Relaxed structures from a DFT study of the reaction Cl* + H* → HCl(g) (recombinative desorption) at neighbouring atoms of two dimers in one row (Ge-Cl and Ge-H) on otherwise H-covered Ge(001)-2×1, with one C atom as the first atom's partner in its dimer

They can include metastable forms and reference structures, such as a clean host or a free molecule. Learned potentials proposed many of the starting structures, and made any amorphous part.

A slab (CClGe111H47), relaxed in r2SCAN+rVV10 with the first 64 atoms held:
160
Lattice="16.001 0 0 0 16.001 0 0 0 25" pbc="T T F"
H 2 0.829 6
H 6 0.829 6
H 10.001 0.829 6
H 14.001 0.829 6
H 2 3.171 6
H 6 3.171 6
H 10.001 3.171 6
H 14.001 3.171 6
H 2 4.829 6
H 6 4.829 6
H 10.001 4.829 6
H 14.001 4.829 6
H 2 7.171 6
H 6 7.171 6
H 10.001 7.171 6
H 14.001 7.171 6
H 2 8.83 6
H 6 8.83 6
H 10.001 8.83 6
H 14.001 8.83 6
H 2 11.172 6
H 6 11.172 6
H 10.001 11.172 6
H 14.001 11.172 6
H 2 12.83 6
H 6 12.83 6
H 10.001 12.83 6
H 14.001 12.83 6
H 2 15.172 6
H 6 15.172 6
H 10.001 15.172 6
H 14.001 15.172 6
Ge 2 2 7
Ge 6 2 7
Ge 10.001 2 7
Ge 14.001 2 7
Ge 2 6 7
Ge 6 6 7
Ge 10.001 6 7
Ge 14.001 6 7
Ge 2 10.001 7
Ge 6 10.001 7
Ge 10.001 10.001 7
Ge 14.001 10.001 7
Ge 2 14.001 7
Ge 6 14.001 7
Ge 10.001 14.001 7
Ge 14.001 14.001 7
Ge 0 2 8.414
Ge 4 2 8.414
Ge 8.001 2 8.414
Ge 12.001 2 8.414
Ge 0 6 8.414
Ge 4 6 8.414
Ge 8.001 6 8.414
Ge 12.001 6 8.414
Ge 0 10.001 8.414
Ge 4 10.001 8.414
Ge 8.001 10.001 8.414
Ge 12.001 10.001 8.414
Ge 0 14.001 8.414
Ge 4 14.001 8.414
Ge 8.001 14.001 8.414
Ge 12.001 14.001 8.414
Ge 4.037 0 9.826
Ge 7.98 0 9.833
Ge 12.033 0 9.827
Ge 15.969 0 9.827
Ge 4.034 4.003 9.828
Ge 7.965 3.999 9.821
Ge 12.045 3.998 9.816
Ge 15.96 4.007 9.834
Ge 4.023 8 9.821
Ge 7.946 8.001 9.799
Ge 12.034 8 9.814
Ge 15.978 8.001 9.811
Ge 4.034 11.998 9.829
Ge 7.965 12.002 9.821
Ge 12.045 12.002 9.816
Ge 15.96 11.994 9.834
Ge 10.011 3.974 11.122
Ge 9.976 8.001 11.096
Ge 10.011 12.027 11.123
Ge 2.003 0 11.151
Ge 10.013 0 11.174
Ge 1.998 4.003 11.152
Ge 1.997 8.001 11.152
Ge 1.998 11.998 11.153
Ge 6.008 0 11.33
Ge 13.997 0 11.33
Ge 6.006 4.006 11.335
Ge 13.986 4.024 11.35
Ge 5.993 8.001 11.313
Ge 14.015 8 11.296
Ge 6.006 11.995 11.335
Ge 13.986 11.977 11.35
Ge 9.984 5.991 12.432
Ge 9.984 10.01 12.433
Ge 2.003 2.001 12.514
Ge 10.014 2.009 12.533
Ge 1.994 6.002 12.517
Ge 1.994 9.998 12.517
Ge 2.003 14 12.514
Ge 10.014 13.992 12.532
Ge 6.009 2.003 12.795
Ge 13.998 2.009 12.791
Ge 6.005 6.021 12.793
Ge 13.966 6.053 12.808
Ge 13.966 9.948 12.808
Ge 6.005 9.98 12.794
Ge 6.009 13.998 12.796
Ge 13.998 13.992 12.791
Ge 8.157 5.991 14.047
Ge 11.785 6.243 14.042
Ge 11.786 9.758 14.042
Ge 8.156 10.011 14.048
Ge 0.12 2.002 14.071
Ge 3.884 2.002 14.077
Ge 8.13 2.012 14.09
Ge 11.893 2.066 14.101
Ge 0.106 6.011 14.077
Ge 3.879 6.006 14.079
Ge 0.107 9.99 14.077
Ge 3.879 9.995 14.079
Ge 11.893 13.935 14.101
Ge 0.119 13.999 14.071
Ge 3.883 13.999 14.077
Ge 8.13 13.99 14.09
C 11.2 8.001 14.914
Ge 9.148 8 15.099
Ge 0.752 0 15.332
Ge 3.247 0 15.335
Ge 8.768 0 15.339
Ge 11.266 0 15.341
Ge 0.746 4.005 15.331
Ge 3.243 4.003 15.335
Ge 8.774 4.021 15.343
Ge 11.261 4.152 15.328
Ge 0.758 8 15.346
Ge 3.249 8.001 15.348
Ge 11.262 11.85 15.328
Ge 0.747 11.996 15.331
Ge 3.243 11.998 15.335
Ge 8.774 11.981 15.344
H 11.547 8.001 15.953
H 0.214 0 16.774
H 3.781 0.001 16.778
H 8.237 0 16.782
H 11.782 0 16.791
H 0.213 3.999 16.774
H 3.775 4.005 16.778
H 8.216 4.055 16.774
H 11.788 4.128 16.775
H 0.218 8 16.787
H 3.791 8.001 16.786
H 8.216 11.947 16.774
H 11.789 11.873 16.775
H 0.213 12 16.774
H 3.775 11.998 16.778
Cl 8.865 7.997 17.276

A slab (CGe111H48), relaxed in r2SCAN+rVV10 with the first 64 atoms held:
160
Lattice="16.001 0 0 0 16.001 0 0 0 25" pbc="T T F"
H 2 0.829 6
H 6 0.829 6
H 10.001 0.829 6
H 14.001 0.829 6
H 2 3.171 6
H 6 3.171 6
H 10.001 3.171 6
H 14.001 3.171 6
H 2 4.829 6
H 6 4.829 6
H 10.001 4.829 6
H 14.001 4.829 6
H 2 7.171 6
H 6 7.171 6
H 10.001 7.171 6
H 14.001 7.171 6
H 2 8.83 6
H 6 8.83 6
H 10.001 8.83 6
H 14.001 8.83 6
H 2 11.172 6
H 6 11.172 6
H 10.001 11.172 6
H 14.001 11.172 6
H 2 12.83 6
H 6 12.83 6
H 10.001 12.83 6
H 14.001 12.83 6
H 2 15.172 6
H 6 15.172 6
H 10.001 15.172 6
H 14.001 15.172 6
Ge 2 2 7
Ge 6 2 7
Ge 10.001 2 7
Ge 14.001 2 7
Ge 2 6 7
Ge 6 6 7
Ge 10.001 6 7
Ge 14.001 6 7
Ge 2 10.001 7
Ge 6 10.001 7
Ge 10.001 10.001 7
Ge 14.001 10.001 7
Ge 2 14.001 7
Ge 6 14.001 7
Ge 10.001 14.001 7
Ge 14.001 14.001 7
Ge 0 2 8.414
Ge 4 2 8.414
Ge 8.001 2 8.414
Ge 12.001 2 8.414
Ge 0 6 8.414
Ge 4 6 8.414
Ge 8.001 6 8.414
Ge 12.001 6 8.414
Ge 0 10.001 8.414
Ge 4 10.001 8.414
Ge 8.001 10.001 8.414
Ge 12.001 10.001 8.414
Ge 0 14.001 8.414
Ge 4 14.001 8.414
Ge 8.001 14.001 8.414
Ge 12.001 14.001 8.414
Ge 4.036 0 9.825
Ge 7.98 0 9.833
Ge 12.033 0 9.826
Ge 15.969 0 9.827
Ge 4.035 4.004 9.83
Ge 7.966 3.999 9.822
Ge 12.044 3.998 9.817
Ge 15.96 4.007 9.834
Ge 4.024 8.001 9.821
Ge 7.945 8.001 9.799
Ge 12.033 8 9.812
Ge 15.977 8.001 9.811
Ge 4.036 11.997 9.83
Ge 7.966 12.002 9.822
Ge 12.044 12.002 9.817
Ge 15.96 11.994 9.834
Ge 10.011 3.976 11.125
Ge 9.975 8.001 11.094
Ge 10.011 12.025 11.126
Ge 2.003 0 11.15
Ge 10.013 -0.001 11.172
Ge 1.998 4.003 11.152
Ge 1.997 8.001 11.151
Ge 1.999 11.998 11.152
Ge 6.007 0 11.328
Ge 13.996 0 11.329
Ge 6.009 4.01 11.337
Ge 13.986 4.025 11.35
Ge 5.993 8.001 11.312
Ge 14.014 8 11.294
Ge 6.009 11.992 11.337
Ge 13.986 11.976 11.349
Ge 9.98 5.995 12.433
Ge 9.98 10.007 12.433
Ge 2.003 2.001 12.513
Ge 10.013 2.008 12.53
Ge 1.993 6.003 12.516
Ge 1.994 9.999 12.517
Ge 2.003 14 12.513
Ge 10.012 13.993 12.531
Ge 6.008 2.003 12.793
Ge 13.998 2.009 12.789
Ge 6.013 6.026 12.797
Ge 13.962 6.054 12.808
Ge 13.963 9.947 12.808
Ge 6.013 9.976 12.798
Ge 6.009 13.998 12.794
Ge 13.997 13.992 12.79
Ge 11.78 6.248 14.039
Ge 11.78 9.752 14.039
Ge 0.119 2.002 14.071
Ge 3.884 2.002 14.075
Ge 8.128 2.011 14.087
Ge 11.891 2.064 14.099
Ge 0.104 6.011 14.075
Ge 3.881 6.006 14.075
Ge 8.165 6.024 14.053
Ge 0.105 9.99 14.075
Ge 3.882 9.995 14.076
Ge 8.165 9.98 14.054
Ge 11.891 13.936 14.1
Ge 0.119 14 14.071
Ge 3.884 13.999 14.076
Ge 8.129 13.991 14.089
C 11.194 8.001 14.923
Ge 9.143 8.001 15.167
Ge 0.751 0 15.331
Ge 3.247 0 15.334
Ge 8.767 0.001 15.338
Ge 11.265 0 15.341
Ge 0.746 4.005 15.329
Ge 3.243 4.004 15.332
Ge 8.767 4.03 15.325
Ge 11.257 4.152 15.318
Ge 0.756 8.001 15.344
Ge 3.247 8.001 15.344
Ge 11.258 11.848 15.319
Ge 0.746 11.996 15.329
Ge 3.243 11.998 15.333
Ge 8.767 11.973 15.33
H 11.582 8.001 15.947
H 8.925 8 16.692
H 0.215 -0.001 16.774
H 3.78 0.001 16.777
H 8.236 0.001 16.782
H 11.78 0.001 16.792
H 0.215 4 16.773
H 3.774 4.006 16.776
H 8.22 4.056 16.763
H 11.779 4.127 16.768
H 0.218 8 16.786
H 3.787 8.001 16.784
H 8.219 11.946 16.767
H 11.785 11.873 16.767
H 0.213 12 16.773
H 3.774 11.998 16.777

A slab (CGe111H46), relaxed in r2SCAN+rVV10 with the first 64 atoms held:
158
Lattice="16.001 0 0 0 16.001 0 0 0 25" pbc="T T F"
H 2 0.829 6
H 6 0.829 6
H 10.001 0.829 6
H 14.001 0.829 6
H 2 3.171 6
H 6 3.171 6
H 10.001 3.171 6
H 14.001 3.171 6
H 2 4.829 6
H 6 4.829 6
H 10.001 4.829 6
H 14.001 4.829 6
H 2 7.171 6
H 6 7.171 6
H 10.001 7.171 6
H 14.001 7.171 6
H 2 8.83 6
H 6 8.83 6
H 10.001 8.83 6
H 14.001 8.83 6
H 2 11.172 6
H 6 11.172 6
H 10.001 11.172 6
H 14.001 11.172 6
H 2 12.83 6
H 6 12.83 6
H 10.001 12.83 6
H 14.001 12.83 6
H 2 15.172 6
H 6 15.172 6
H 10.001 15.172 6
H 14.001 15.172 6
Ge 2 2 7
Ge 6 2 7
Ge 10.001 2 7
Ge 14.001 2 7
Ge 2 6 7
Ge 6 6 7
Ge 10.001 6 7
Ge 14.001 6 7
Ge 2 10.001 7
Ge 6 10.001 7
Ge 10.001 10.001 7
Ge 14.001 10.001 7
Ge 2 14.001 7
Ge 6 14.001 7
Ge 10.001 14.001 7
Ge 14.001 14.001 7
Ge 0 2 8.414
Ge 4 2 8.414
Ge 8.001 2 8.414
Ge 12.001 2 8.414
Ge 0 6 8.414
Ge 4 6 8.414
Ge 8.001 6 8.414
Ge 12.001 6 8.414
Ge 0 10.001 8.414
Ge 4 10.001 8.414
Ge 8.001 10.001 8.414
Ge 12.001 10.001 8.414
Ge 0 14.001 8.414
Ge 4 14.001 8.414
Ge 8.001 14.001 8.414
Ge 12.001 14.001 8.414
Ge 4.035 0 9.824
Ge 7.98 0 9.832
Ge 12.034 -0.001 9.826
Ge 15.969 0 9.825
Ge 4.035 4.003 9.828
Ge 7.967 4 9.822
Ge 12.044 3.999 9.817
Ge 15.961 4.006 9.832
Ge 4.026 8.001 9.821
Ge 7.946 8.002 9.801
Ge 12.035 8.002 9.815
Ge 15.978 8 9.81
Ge 4.035 11.998 9.828
Ge 7.966 12.001 9.825
Ge 12.042 12 9.822
Ge 15.96 11.995 9.833
Ge 2.002 0 11.149
Ge 10.01 3.978 11.127
Ge 1.998 8 11.149
Ge 9.975 8.001 11.099
Ge 10.006 12.018 11.138
Ge 10.012 -0.001 11.171
Ge 1.999 4.003 11.15
Ge 1.998 11.999 11.15
Ge 6.006 0.003 11.324
Ge 13.999 0.001 11.328
Ge 6.007 4.008 11.333
Ge 13.989 4.022 11.346
Ge 5.994 8.001 11.315
Ge 14.018 7.999 11.296
Ge 6.006 11.993 11.336
Ge 13.989 11.979 11.35
Ge 9.985 6.001 12.439
Ge 2.003 2.001 12.512
Ge 10.014 2.008 12.527
Ge 1.995 6.003 12.514
Ge 1.997 9.999 12.514
Ge 10.004 9.998 12.46
Ge 2.002 14.001 12.512
Ge 10.019 13.987 12.536
Ge 6.009 2.004 12.79
Ge 13.998 2.009 12.789
Ge 6.012 6.022 12.794
Ge 13.968 6.048 12.803
Ge 13.976 9.948 12.805
Ge 6.012 9.979 12.799
Ge 6.005 14.002 12.788
Ge 13.999 13.994 12.79
Ge 11.794 6.243 14.039
Ge 0.12 2.002 14.07
Ge 3.885 2.002 14.073
Ge 8.129 2.013 14.081
Ge 11.891 2.063 14.097
Ge 0.108 6.01 14.073
Ge 3.883 6.005 14.072
Ge 8.158 6.03 14.056
Ge 11.814 9.749 14.058
Ge 0.112 9.991 14.074
Ge 3.882 9.996 14.074
Ge 8.151 9.991 14.077
Ge 11.898 13.936 14.105
Ge 0.12 14 14.069
Ge 3.883 14.001 14.072
Ge 8.117 13.993 14.086
C 11.23 7.996 14.924
Ge 9.157 8.005 15.198
Ge 0.752 0 15.33
Ge 3.248 0.001 15.332
Ge 8.762 0.003 15.329
Ge 11.261 0.001 15.338
Ge 0.748 4.005 15.328
Ge 3.245 4.004 15.331
Ge 8.766 4.031 15.317
Ge 11.257 4.15 15.315
Ge 0.76 8 15.342
Ge 3.251 8 15.34
Ge 11.264 11.845 15.322
Ge 0.75 11.997 15.328
Ge 3.247 11.999 15.33
Ge 8.752 11.982 15.362
H 11.622 7.986 15.948
H 0.217 0 16.773
H 3.782 0.001 16.775
H 8.23 0.006 16.772
H 11.773 0.006 16.791
H 0.216 4.001 16.772
H 3.777 4.006 16.774
H 8.221 4.052 16.755
H 11.777 4.124 16.766
H 0.223 8 16.784
H 3.792 8 16.78
H 11.811 11.88 16.763
H 0.218 12 16.772
H 3.778 11.999 16.774
